Relaxed structures from a DFT study of Ta at the coincidence interface of Cu(111) with Si-terminated 3C-SiC(111)

They can include metastable forms and reference structures, such as a clean host or a free molecule. Learned potentials proposed many of the starting structures, and made any amorphous part.

A periodic cell (C36Cu90Si36Ta), relaxed in r2SCAN with the first 31 atoms held:
163
Lattice="8.8487 2.1895 0 -6.3205 6.5684 0 0 0 24.6907" pbc="T T T"
Si -6.311 6.565 21.035
Si -2.102 2.193 21.056
Si 0.854 2.906 21.062
Si 3.801 3.646 21.059
Si -4.214 4.379 21.062
Si -1.255 5.106 21.078
Si 1.691 5.828 21.056
Si -3.354 7.295 21.056
Si -0.404 8.031 21.062
C 4.23 1.941 21.624
C 2.111 4.128 21.624
C 5.064 4.869 21.624
C 1.278 1.195 21.674
C 7.186 2.686 21.674
C -0.829 3.401 21.689
C -2.945 5.589 21.689
C 0.008 6.327 21.689
C 2.941 7.057 21.674
Cu 1.317 2.078 23.549
Cu -1.25 2.238 23.498
Cu 6.401 2.279 23.549
Cu -0.014 4.308 23.487
Cu -2.566 4.429 23.487
Cu -3.741 6.535 23.498
Cu 1.226 6.544 23.498
Cu -6.311 6.565 23.499
Cu -1.185 6.579 23.487
Cu 3.686 6.581 23.549
Cu 3.895 2.175 23.578
Cu 2.481 4.3 23.578
Cu 5.029 4.463 23.578
Cu -0.012 1.457 0.89
Cu 2.549 1.463 0.904
Cu 5.093 1.461 0.898
Cu 1.249 3.624 0.899
Cu -1.29 3.656 0.865
Cu 3.795 3.65 0.914
Cu 6.311 3.663 0.9
Cu 0.009 5.818 0.873
Cu 2.52 5.823 0.906
Cu -5.05 5.858 0.895
Cu -2.513 5.858 0.872
Cu 5.041 5.87 0.899
Cu 1.279 8.017 0.899
Cu -2.539 2.925 2.945
Cu -0.021 2.929 2.939
Cu 7.589 2.928 2.946
Cu -1.269 5.114 2.94
Cu -2.518 7.306 2.946
Cu 1.263 0.741 2.952
Cu 2.525 2.926 2.963
Cu 5.061 2.925 2.964
Cu -3.794 5.124 2.951
Cu 1.26 5.106 2.957
Cu 3.788 5.12 2.97
Cu 0.011 7.296 2.952
Cu 2.53 7.303 2.96
Cu 0.002 0.011 5.008
Cu -1.278 2.203 5.007
Cu 1.24 2.211 4.989
Cu 3.792 2.203 5.001
Cu 6.336 2.203 4.994
Cu -2.541 4.375 4.997
Cu -0.016 4.389 5.018
Cu 2.516 4.384 5.024
Cu 5.043 4.386 5.019
Cu -3.792 6.582 4.995
Cu -1.262 6.576 5.005
Cu 1.264 6.569 5.021
Cu 3.785 6.577 5.024
Cu -0.024 1.479 7.049
Cu 2.504 1.492 7.027
Cu 5.079 1.488 7.043
Cu -2.536 5.831 7.048
Cu -1.292 3.657 7.081
Cu 1.235 3.665 7.08
Cu 3.777 3.652 7.094
Cu 6.306 3.67 7.065
Cu -0.014 5.847 7.091
Cu 2.516 5.836 7.091
Cu 5.028 5.839 7.089
Cu -5.053 5.858 7.062
Cu 1.276 8.037 7.054
Cu 1.195 0.747 9.104
Cu -0.042 2.912 9.137
Cu 7.535 2.934 9.1
Cu -3.818 5.092 9.148
Cu 0.052 7.318 9.136
Cu 2.541 7.301 9.113
Cu -2.558 2.963 9.158
Cu 2.467 2.982 9.16
Cu 5.049 3.01 9.169
Cu -1.241 5.091 9.175
Cu 1.243 5.117 9.172
Cu 3.756 5.11 9.19
Ta -2.542 7.336 9.175
Cu 8.809 2.202 11.125
Cu 6.274 2.129 11.203
Cu -1.346 2.167 11.186
Cu 1.196 2.24 11.199
Cu 1.315 6.547 11.208
Cu 3.826 6.599 11.233
Cu -2.545 4.426 11.273
Cu -0.029 4.363 11.29
Cu -1.216 6.534 11.304
Cu -3.876 6.619 11.251
Cu 3.75 2.242 11.361
Cu 2.523 4.406 11.364
Cu 5.05 4.395 11.368
Si -1.239 5.096 13.442
Si -6.293 6.555 13.446
Si 0.847 2.931 13.45
Si 3.806 3.65 13.47
Si -4.174 4.37 13.454
Si 6.756 4.356 13.454
Si 1.709 5.837 13.467
Si -3.365 7.299 13.493
Si -0.402 8 13.459
C 1.273 1.222 14.116
C 4.233 1.936 14.111
C 7.185 2.656 14.109
C -0.836 3.394 14.12
C 2.118 4.134 14.124
C 5.079 4.858 14.124
C -2.922 5.595 14.117
C 0.022 6.309 14.133
C 2.98 7.046 14.115
Si 1.275 1.216 16.01
Si 4.228 1.94 16.017
Si 7.179 2.664 16.003
Si -0.831 3.398 16.011
Si 2.12 4.133 16.018
Si 5.073 4.858 16.017
Si -2.931 5.592 16.015
Si 0.018 6.316 16.019
Si 2.97 7.047 16.006
C -0.411 1.695 16.634
C 2.542 2.428 16.637
C 5.495 3.154 16.635
C -2.515 3.889 16.642
C 0.433 4.612 16.646
C 3.387 5.347 16.64
C -4.619 6.08 16.63
C -1.668 6.806 16.643
C 1.283 7.533 16.635
Si -0.41 1.698 18.524
Si 2.542 2.427 18.533
Si 5.491 3.158 18.532
Si -2.518 3.891 18.539
Si 0.432 4.613 18.54
Si 3.382 5.347 18.534
Si -4.622 6.078 18.523
Si -1.67 6.808 18.54
Si 1.278 7.536 18.525
C 3.805 3.644 19.147
C -6.308 6.564 19.145
C -2.09 2.187 19.153
C 0.852 2.906 19.157
C -4.207 4.381 19.156
C -1.252 5.104 19.172
C 1.693 5.837 19.154
C -3.36 7.288 19.153
C -0.401 8.025 19.156

A periodic cell (C36Cu90Si36Ta), relaxed in r2SCAN with the first 31 atoms held:
163
Lattice="8.8487 2.1895 0 -6.3205 6.5684 0 0 0 24.6907" pbc="T T T"
Si -6.311 6.565 21.035
Si -2.102 2.193 21.056
Si 0.854 2.906 21.062
Si 3.801 3.646 21.059
Si -4.214 4.379 21.062
Si -1.255 5.106 21.078
Si 1.691 5.828 21.056
Si -3.354 7.295 21.056
Si -0.404 8.031 21.062
C 4.23 1.941 21.624
C 2.111 4.128 21.624
C 5.064 4.869 21.624
C 1.278 1.195 21.674
C 7.186 2.686 21.674
C -0.829 3.401 21.689
C -2.945 5.589 21.689
C 0.008 6.327 21.689
C 2.941 7.057 21.674
Cu 1.317 2.078 23.549
Cu -1.25 2.238 23.498
Cu 6.401 2.279 23.549
Cu -0.014 4.308 23.487
Cu -2.566 4.429 23.487
Cu -3.741 6.535 23.498
Cu 1.226 6.544 23.498
Cu -6.311 6.565 23.499
Cu -1.185 6.579 23.487
Cu 3.686 6.581 23.549
Cu 3.895 2.175 23.578
Cu 2.481 4.3 23.578
Cu 5.029 4.463 23.578
Cu 0 1.454 0.895
Cu 2.565 1.46 0.905
Cu 5.108 1.459 0.901
Cu 1.265 3.62 0.898
Cu 3.811 3.65 0.916
Cu -1.27 3.654 0.87
Cu 6.329 3.665 0.904
Cu 0.027 5.815 0.871
Cu 2.536 5.817 0.899
Cu -5.036 5.859 0.89
Cu -2.494 5.859 0.874
Cu 5.063 5.87 0.893
Cu 1.293 8.015 0.897
Cu 0.019 2.92 2.945
Cu -3.765 5.132 2.942
Cu -1.234 5.115 2.94
Cu 2.56 7.293 2.943
Cu 1.294 0.736 2.954
Cu -2.504 2.933 2.95
Cu 2.562 2.919 2.964
Cu 5.091 2.922 2.969
Cu 7.611 2.92 2.955
Cu 1.294 5.102 2.952
Cu 3.831 5.12 2.954
Cu -2.485 7.304 2.959
Cu 0.04 7.293 2.955
Cu -1.234 2.196 4.998
Cu 1.305 2.193 4.998
Cu 3.843 2.197 5.027
Cu 6.365 2.187 5.021
Cu -2.502 4.402 4.995
Cu 0.038 4.382 5.002
Cu 2.59 4.383 4.992
Cu 5.1 4.388 5.018
Cu -6.283 6.554 4.984
Cu -3.748 6.585 5.015
Cu -1.218 6.574 5.029
Cu 1.307 6.557 5.015
Cu 3.833 6.576 5.007
Cu 0.044 1.438 7.014
Cu -1.245 3.673 7.042
Cu 1.347 3.66 7.034
Cu -5.003 5.842 7.049
Cu 2.584 1.48 7.082
Cu 5.119 1.47 7.102
Cu 3.865 3.657 7.096
Cu 6.37 3.66 7.077
Cu 0.055 5.825 7.096
Cu 2.591 5.831 7.069
Cu -2.481 5.865 7.086
Cu 5.095 5.856 7.074
Cu 1.314 8.006 7.057
Cu 1.374 0.707 9.11
Cu -2.541 2.922 9.146
Cu 7.619 2.864 9.098
Cu -3.724 5.116 9.135
Cu 2.613 7.309 9.104
Ta 0.064 2.911 9.15
Cu 2.654 2.943 9.187
Cu 5.136 2.932 9.192
Cu 1.342 5.147 9.166
Cu 3.834 5.12 9.171
Cu -1.246 5.15 9.178
Cu -2.447 7.338 9.167
Cu 0.061 7.279 9.157
Cu 0.046 0.024 11.12
Cu -1.33 2.141 11.206
Cu 6.361 2.132 11.239
Cu -3.72 6.63 11.187
Cu 1.386 6.562 11.206
Cu 3.907 6.616 11.206
Cu 1.321 2.189 11.28
Cu -2.466 4.409 11.269
Cu 0.044 4.408 11.307
Cu 2.592 4.401 11.335
Cu -1.189 6.571 11.297
Cu 3.842 2.2 11.371
Cu 5.088 4.383 11.37
Si 2.939 0.736 13.446
Si -1.263 5.111 13.441
Si 2.523 8.737 13.443
Si 0.829 2.937 13.496
Si 3.794 3.649 13.473
Si 6.735 4.349 13.453
Si -4.183 4.372 13.455
Si 1.694 5.837 13.455
Si -0.427 7.998 13.474
C 1.25 1.218 14.102
C 4.212 1.94 14.118
C 7.161 2.65 14.121
C -0.858 3.401 14.113
C 2.107 4.135 14.125
C 5.06 4.858 14.127
C -2.944 5.604 14.117
C 0.007 6.31 14.135
C 2.968 7.044 14.11
Si 1.261 1.215 16.005
Si 4.216 1.941 16.017
Si 7.164 2.661 16.008
Si -0.846 3.401 16.012
Si 2.111 4.134 16.024
Si 5.06 4.858 16.018
Si -2.944 5.597 16.009
Si 0.005 6.318 16.02
Si 2.959 7.048 16.003
C -0.424 1.697 16.63
C 2.529 2.426 16.636
C 5.483 3.155 16.64
C -2.528 3.893 16.639
C 0.422 4.613 16.645
C 3.376 5.349 16.642
C -4.632 6.082 16.629
C -1.679 6.808 16.645
C 1.274 7.532 16.637
Si -0.417 1.699 18.524
Si 2.534 2.426 18.533
Si 5.484 3.159 18.534
Si -2.525 3.892 18.537
Si 0.425 4.614 18.54
Si 3.375 5.348 18.535
Si -4.629 6.079 18.522
Si -1.677 6.809 18.539
Si 1.272 7.535 18.526
C 3.798 3.644 19.148
C -6.314 6.564 19.145
C -2.096 2.188 19.153
C 0.846 2.906 19.156
C -4.213 4.381 19.155
C -1.258 5.105 19.172
C 1.687 5.837 19.155
C -3.366 7.289 19.154
C -0.407 8.025 19.157

A slab (C36Cu90Si36Ta, net moment 6.5 μB), relaxed in r2SCAN with the first 31 atoms held:
163
Lattice="8.8487 2.1895 0 -6.3205 6.5684 0 0 0 35.41" pbc="T T F"
Si -2.102 2.193 14.074
Si 0.854 2.906 14.081
Si 3.801 3.646 14.077
Si -4.214 4.379 14.081
Si -1.255 5.105 14.096
Si 1.691 5.828 14.074
Si -6.311 6.565 14.053
Si -3.354 7.295 14.074
Si -0.404 8.031 14.081
C 4.23 1.941 14.643
C 2.111 4.127 14.643
C 5.064 4.869 14.643
C 1.278 1.195 14.693
C 7.186 2.686 14.693
C -0.829 3.401 14.708
C -2.944 5.589 14.708
C 0.008 6.327 14.708
C 2.941 7.057 14.693
Cu -1.25 2.238 16.516
Cu -0.014 4.308 16.505
Cu -2.566 4.429 16.505
Cu -3.741 6.535 16.516
Cu 1.226 6.544 16.516
Cu -6.311 6.565 16.517
Cu -1.185 6.579 16.505
Cu 1.317 2.078 16.568
Cu 3.895 2.175 16.596
Cu 6.401 2.278 16.568
Cu 2.481 4.3 16.596
Cu 5.029 4.463 16.596
Cu 3.686 6.581 16.568
Si -2.099 2.188 6.505
Si 0.851 2.918 6.505
Si 3.801 3.646 6.503
Si -4.203 4.375 6.506
Si -1.255 5.106 6.501
Si 1.693 5.834 6.505
Si -6.312 6.565 6.502
Si -3.36 7.295 6.505
Si -0.414 8.024 6.505
C 1.273 1.214 7.109
C 4.223 1.943 7.118
C 7.171 2.673 7.109
C -0.835 3.403 7.114
C 2.115 4.132 7.118
C 5.065 4.863 7.118
C -2.94 5.593 7.114
C 0.008 6.321 7.114
C 2.958 7.052 7.109
Si 1.273 1.214 9.018
Si 4.223 1.943 9.024
Si 7.171 2.673 9.018
Si -0.835 3.403 9.023
Si 2.115 4.132 9.024
Si 5.065 4.863 9.024
Si -2.94 5.593 9.023
Si 0.009 6.321 9.023
Si 2.958 7.051 9.018
C -0.413 1.699 9.636
C 2.536 2.428 9.643
C 5.489 3.16 9.643
C -2.519 3.891 9.647
C 0.429 4.618 9.647
C 3.378 5.351 9.643
C -4.627 6.079 9.636
C -1.675 6.808 9.647
C 1.273 7.539 9.636
Si -0.412 1.701 11.539
Si 2.538 2.428 11.547
Si 5.487 3.161 11.547
Si 3.378 5.349 11.547
Si -4.625 6.078 11.539
Si 1.272 7.538 11.538
Si -2.521 3.892 11.553
Si 0.429 4.616 11.553
Si -1.673 6.809 11.553
C -2.092 2.188 12.164
C 0.85 2.909 12.166
C 3.801 3.646 12.157
C -4.21 4.381 12.166
C -1.255 5.106 12.182
C 1.69 5.839 12.164
C -6.311 6.565 12.155
C -3.363 7.289 12.164
C -0.406 8.027 12.166
Cu -0.008 1.449 18.613
Cu 2.554 1.457 18.621
Cu 5.097 1.454 18.613
Cu -1.28 3.649 18.586
Cu 1.256 3.617 18.613
Cu 3.8 3.644 18.631
Cu 6.32 3.659 18.621
Cu 0.017 5.812 18.586
Cu 2.528 5.813 18.617
Cu -5.046 5.853 18.609
Cu -2.505 5.853 18.588
Cu 5.054 5.864 18.61
Cu 1.286 8.011 18.615
Cu 1.269 0.725 20.681
Cu -2.524 2.917 20.676
Cu -0.005 2.907 20.67
Cu 2.532 2.91 20.688
Cu 5.066 2.907 20.69
Cu 7.59 2.907 20.683
Cu -3.788 5.116 20.667
Cu -1.257 5.101 20.661
Cu 1.267 5.093 20.674
Cu 3.804 5.106 20.682
Cu -2.512 7.291 20.677
Cu 0.015 7.284 20.676
Cu 2.537 7.283 20.675
Cu -1.265 2.178 22.739
Cu 1.26 2.177 22.742
Cu 3.795 2.177 22.747
Cu 6.325 2.174 22.747
Cu -2.533 4.375 22.724
Cu -0.002 4.363 22.735
Cu 2.538 4.37 22.73
Cu 5.064 4.368 22.742
Cu 1.266 6.548 22.741
Cu -3.79 6.562 22.741
Cu -1.259 6.554 22.742
Cu 3.797 6.56 22.739
Cu 2.529 8.735 22.733
Cu -0.007 1.435 24.804
Cu 5.056 1.447 24.812
Cu 2.523 1.453 24.814
Cu -1.276 3.646 24.802
Cu 1.275 3.641 24.803
Cu 3.802 3.64 24.804
Cu 6.324 3.638 24.814
Cu -5.055 5.826 24.801
Cu -2.534 5.836 24.804
Cu -0.001 5.819 24.814
Cu 2.532 5.828 24.8
Cu 5.054 5.83 24.8
Cu 1.261 8.003 24.806
Cu 1.308 0.687 26.886
Cu -2.582 2.879 26.886
Cu 2.576 2.917 26.89
Cu 5.068 2.897 26.874
Cu 7.566 2.855 26.887
Cu -3.787 5.077 26.861
Cu -1.302 5.132 26.889
Cu 3.772 5.098 26.862
Cu 1.266 5.15 26.887
Cu -2.533 7.301 26.873
Cu -0.016 7.274 26.873
Cu 2.54 7.299 26.861
Ta -0.005 2.906 27.019
Cu 3.806 2.167 28.937
Cu 6.302 2.164 28.936
Cu -2.526 4.358 28.921
Cu 2.52 4.363 28.923
Cu 5.028 4.356 28.923
Cu -3.776 6.536 28.92
Cu -1.269 6.571 28.935
Cu 1.268 6.581 28.922
Cu 3.791 6.553 28.904
Cu 2.527 8.749 28.919
Cu -1.298 2.158 29.091
Cu 1.289 2.155 29.09
Cu 0.001 4.401 29.088

A slab (C36Cu91Si36Ta, net moment 0.1 μB), relaxed in r2SCAN with the first 31 atoms held:
164
Lattice="8.8487 2.1895 0 -6.3205 6.5684 0 0 0 35.41" pbc="T T F"
Si -2.102 2.193 14.074
Si 0.854 2.906 14.081
Si 3.801 3.646 14.077
Si -4.214 4.379 14.081
Si -1.255 5.105 14.096
Si 1.691 5.828 14.074
Si -6.311 6.565 14.053
Si -3.354 7.295 14.074
Si -0.404 8.031 14.081
C 4.23 1.941 14.643
C 2.111 4.127 14.643
C 5.064 4.869 14.643
C 1.278 1.195 14.693
C 7.186 2.686 14.693
C -0.829 3.401 14.708
C -2.944 5.589 14.708
C 0.008 6.327 14.708
C 2.941 7.057 14.693
Cu -1.25 2.238 16.516
Cu -0.014 4.308 16.505
Cu -2.566 4.429 16.505
Cu -3.741 6.535 16.516
Cu 1.226 6.544 16.516
Cu -6.311 6.565 16.517
Cu -1.185 6.579 16.505
Cu 1.317 2.078 16.568
Cu 3.895 2.175 16.596
Cu 6.401 2.278 16.568
Cu 2.481 4.3 16.596
Cu 5.029 4.463 16.596
Cu 3.686 6.581 16.568
Ta -0.841 3.425 4.739
Si 0.005 0.012 6.502
Si 0.853 2.92 6.478
Si 3.799 3.65 6.526
Si -4.173 4.362 6.492
Si 6.745 4.374 6.477
Si -1.259 5.122 6.478
Si 1.669 5.81 6.491
Si -3.364 7.293 6.539
Si -0.41 8.021 6.518
C 1.273 1.216 7.114
C 4.223 1.943 7.119
C 7.17 2.672 7.112
C 2.116 4.126 7.127
C 5.066 4.854 7.126
C -2.941 5.598 7.128
C 0.005 6.326 7.129
C 2.96 7.043 7.057
C -0.838 3.408 7.168
Si 1.271 1.214 9.022
Si 4.224 1.942 9.034
Si 7.174 2.674 9.018
Si -0.836 3.406 9.018
Si 2.113 4.131 9.028
Si 5.067 4.862 9.027
Si -2.94 5.593 9.029
Si 0.009 6.32 9.027
Si 2.959 7.049 8.997
C -0.413 1.701 9.642
C 2.536 2.427 9.647
C 5.49 3.159 9.647
C 3.378 5.352 9.638
C -4.631 6.077 9.633
C 1.277 7.538 9.632
C -2.52 3.891 9.654
C 0.428 4.618 9.654
C -1.675 6.807 9.654
Si -0.412 1.701 11.539
Si 2.537 2.427 11.549
Si 5.489 3.161 11.549
Si 3.377 5.351 11.544
Si -4.628 6.076 11.536
Si 1.275 7.538 11.535
Si -2.521 3.892 11.553
Si 0.429 4.616 11.553
Si -1.673 6.808 11.556
C -2.092 2.188 12.167
C 0.849 2.909 12.17
C 3.801 3.647 12.157
C -4.21 4.381 12.169
C -1.255 5.105 12.186
C 1.69 5.84 12.166
C -6.312 6.565 12.157
C -3.364 7.288 12.165
C -0.404 8.026 12.168
Cu -0.008 1.45 18.612
Cu 2.555 1.457 18.62
Cu 5.098 1.454 18.613
Cu -1.278 3.648 18.587
Cu 1.257 3.617 18.613
Cu 3.802 3.644 18.629
Cu 6.32 3.659 18.621
Cu 0.018 5.813 18.587
Cu 2.531 5.817 18.621
Cu -5.043 5.852 18.612
Cu -2.505 5.853 18.586
Cu 5.051 5.862 18.614
Cu 1.288 8.011 18.612
Cu 1.27 0.724 20.68
Cu -2.525 2.917 20.675
Cu -0.003 2.907 20.672
Cu 2.533 2.909 20.686
Cu 5.068 2.908 20.688
Cu 7.592 2.907 20.681
Cu -3.783 5.111 20.673
Cu -1.257 5.101 20.66
Cu 1.268 5.093 20.674
Cu 3.801 5.103 20.688
Cu -2.513 7.291 20.674
Cu 0.017 7.282 20.672
Cu 2.539 7.289 20.681
Cu -1.264 2.176 22.739
Cu 1.263 2.176 22.741
Cu 3.797 2.176 22.74
Cu 6.327 2.173 22.741
Cu -2.525 4.369 22.735
Cu 0 4.364 22.735
Cu 2.53 4.366 22.74
Cu 5.061 4.367 22.74
Cu -3.786 6.558 22.739
Cu -1.257 6.554 22.735
Cu 1.269 6.552 22.739
Cu 3.798 6.558 22.741
Cu 2.532 8.744 22.744
Cu -0.002 1.448 24.804
Cu 2.528 1.448 24.804
Cu 5.057 1.446 24.805
Cu -1.266 3.637 24.802
Cu 1.263 3.637 24.804
Cu 3.792 3.637 24.803
Cu 6.32 3.635 24.804
Cu -5.055 5.827 24.805
Cu -2.527 5.827 24.803
Cu 0 5.825 24.804
Cu 2.529 5.826 24.805
Cu 5.056 5.826 24.804
Cu 1.264 8.013 24.806
Cu 1.259 0.712 26.86
Cu -2.532 2.9 26.861
Cu -0.005 2.901 26.86
Cu 2.525 2.9 26.861
Cu 5.052 2.899 26.862
Cu 7.579 2.898 26.861
Cu -3.794 5.09 26.861
Cu -1.268 5.089 26.861
Cu 1.261 5.089 26.862
Cu 3.789 5.089 26.862
Cu -2.532 7.278 26.861
Cu -0.004 7.277 26.862
Cu 2.527 7.279 26.861
Cu -1.268 2.168 28.902
Cu 1.26 2.17 28.902
Cu 3.788 2.168 28.904
Cu 6.316 2.167 28.904
Cu -2.532 4.357 28.903
Cu -0.003 4.358 28.904
Cu 2.525 4.358 28.904
Cu 5.053 4.357 28.904
Cu -3.797 6.548 28.902
Cu -1.268 6.547 28.904
Cu 1.261 6.548 28.904
Cu 3.789 6.547 28.903
Cu 2.523 8.737 28.902

A slab (C36Cu90Si36Ta, net moment 6.5 μB), relaxed in r2SCAN with the first 31 atoms held:
163
Lattice="8.8487 2.1895 0 -6.3205 6.5684 0 0 0 35.41" pbc="T T F"
Si -2.102 2.193 14.074
Si 0.854 2.906 14.081
Si 3.801 3.646 14.077
Si -4.214 4.379 14.081
Si -1.255 5.105 14.096
Si 1.691 5.828 14.074
Si -6.311 6.565 14.053
Si -3.354 7.295 14.074
Si -0.404 8.031 14.081
C 4.23 1.941 14.643
C 2.111 4.127 14.643
C 5.064 4.869 14.643
C 1.278 1.195 14.693
C 7.186 2.686 14.693
C -0.829 3.401 14.708
C -2.944 5.589 14.708
C 0.008 6.327 14.708
C 2.941 7.057 14.693
Cu -1.25 2.238 16.516
Cu -0.014 4.308 16.505
Cu -2.566 4.429 16.505
Cu -3.741 6.535 16.516
Cu 1.226 6.544 16.516
Cu -6.311 6.565 16.517
Cu -1.185 6.579 16.505
Cu 1.317 2.078 16.568
Cu 3.895 2.175 16.596
Cu 6.401 2.278 16.568
Cu 2.481 4.3 16.596
Cu 5.029 4.463 16.596
Cu 3.686 6.581 16.568
Si -2.099 2.188 6.505
Si 0.851 2.918 6.506
Si 3.802 3.646 6.503
Si -4.202 4.375 6.506
Si -1.255 5.106 6.501
Si 1.694 5.834 6.506
Si -6.311 6.565 6.502
Si -3.359 7.295 6.506
Si -0.413 8.024 6.506
C 1.274 1.214 7.109
C 4.223 1.943 7.118
C 7.172 2.673 7.11
C -0.834 3.403 7.114
C 2.116 4.132 7.118
C 5.066 4.863 7.118
C -2.939 5.593 7.114
C 0.009 6.321 7.114
C 2.959 7.052 7.109
Si 1.274 1.214 9.018
Si 4.224 1.943 9.024
Si 7.172 2.673 9.018
Si -0.835 3.403 9.023
Si 2.116 4.132 9.024
Si 5.065 4.863 9.024
Si -2.939 5.593 9.023
Si 0.009 6.321 9.023
Si 2.959 7.051 9.018
C -0.412 1.699 9.637
C 2.537 2.428 9.643
C 5.489 3.16 9.643
C -2.519 3.891 9.647
C 0.429 4.618 9.647
C 3.379 5.351 9.643
C -4.626 6.079 9.636
C -1.675 6.808 9.647
C 1.274 7.539 9.636
Si -0.412 1.701 11.539
Si 2.538 2.428 11.547
Si 5.488 3.161 11.547
Si 3.378 5.349 11.547
Si -4.625 6.078 11.538
Si 1.272 7.538 11.538
Si -2.521 3.892 11.553
Si 0.429 4.616 11.553
Si -1.673 6.809 11.553
C -2.092 2.188 12.164
C 0.85 2.909 12.166
C 3.801 3.646 12.157
C -4.209 4.381 12.166
C -1.255 5.106 12.182
C 1.69 5.839 12.164
C -6.311 6.565 12.155
C -3.363 7.289 12.164
C -0.405 8.027 12.166
Cu -0.007 1.45 18.613
Cu 2.556 1.458 18.62
Cu 5.097 1.454 18.613
Cu -1.278 3.648 18.587
Cu 1.258 3.618 18.612
Cu 3.802 3.643 18.629
Cu 6.32 3.657 18.619
Cu 0.018 5.813 18.587
Cu 2.531 5.817 18.622
Cu -5.044 5.852 18.613
Cu -2.506 5.854 18.584
Cu 5.051 5.862 18.614
Cu 1.288 8.01 18.613
Cu 1.271 0.724 20.68
Cu -2.525 2.913 20.671
Cu 0 2.909 20.668
Cu 2.534 2.91 20.688
Cu 5.067 2.907 20.689
Cu 7.592 2.907 20.682
Cu -3.784 5.112 20.674
Cu -1.26 5.103 20.656
Cu 1.269 5.094 20.675
Cu 3.8 5.103 20.688
Cu -2.513 7.292 20.675
Cu 0.017 7.282 20.673
Cu 2.539 7.29 20.685
Cu -1.257 2.178 22.732
Cu 1.264 2.177 22.74
Cu 3.797 2.175 22.743
Cu 6.33 2.174 22.742
Cu -2.525 4.363 22.729
Cu -0.004 4.368 22.729
Cu 2.53 4.368 22.741
Cu 5.062 4.367 22.739
Cu -3.786 6.555 22.74
Cu -1.257 6.553 22.734
Cu 1.27 6.553 22.744
Cu 3.799 6.558 22.746
Cu 2.534 8.744 22.749
Cu 0.003 1.449 24.809
Cu 2.526 1.445 24.797
Cu 5.064 1.444 24.798
Cu -1.264 3.636 24.799
Cu 1.257 3.641 24.795
Cu 3.792 3.641 24.797
Cu 6.33 3.64 24.796
Cu -5.052 5.824 24.815
Cu -2.524 5.817 24.795
Cu 0 5.827 24.808
Cu 2.529 5.828 24.815
Cu 5.058 5.822 24.808
Cu 1.27 8.014 24.816
Cu 1.263 0.717 26.874
Cu -2.523 2.902 26.865
Cu -0.004 2.906 26.865
Cu 2.53 2.904 26.856
Cu 5.057 2.899 26.856
Cu 7.589 2.904 26.866
Cu -3.79 5.085 26.866
Cu -1.265 5.087 26.865
Cu 1.26 5.094 26.867
Cu 3.797 5.089 26.876
Cu -2.531 7.28 26.855
Cu -0.003 7.278 26.876
Cu 2.531 7.281 26.883
Cu -1.285 2.174 28.919
Cu 1.218 2.155 28.941
Cu 6.37 2.192 28.94
Cu 0.01 4.34 28.918
Cu -2.512 4.377 28.918
Cu 2.487 4.395 28.94
Cu 5.067 4.41 28.942
Cu -6.295 6.55 28.928
Cu -3.798 6.499 28.937
Cu -1.226 6.518 28.941
Cu 3.781 6.53 28.928
Cu 1.253 6.574 28.928
Ta 3.793 2.173 29.011
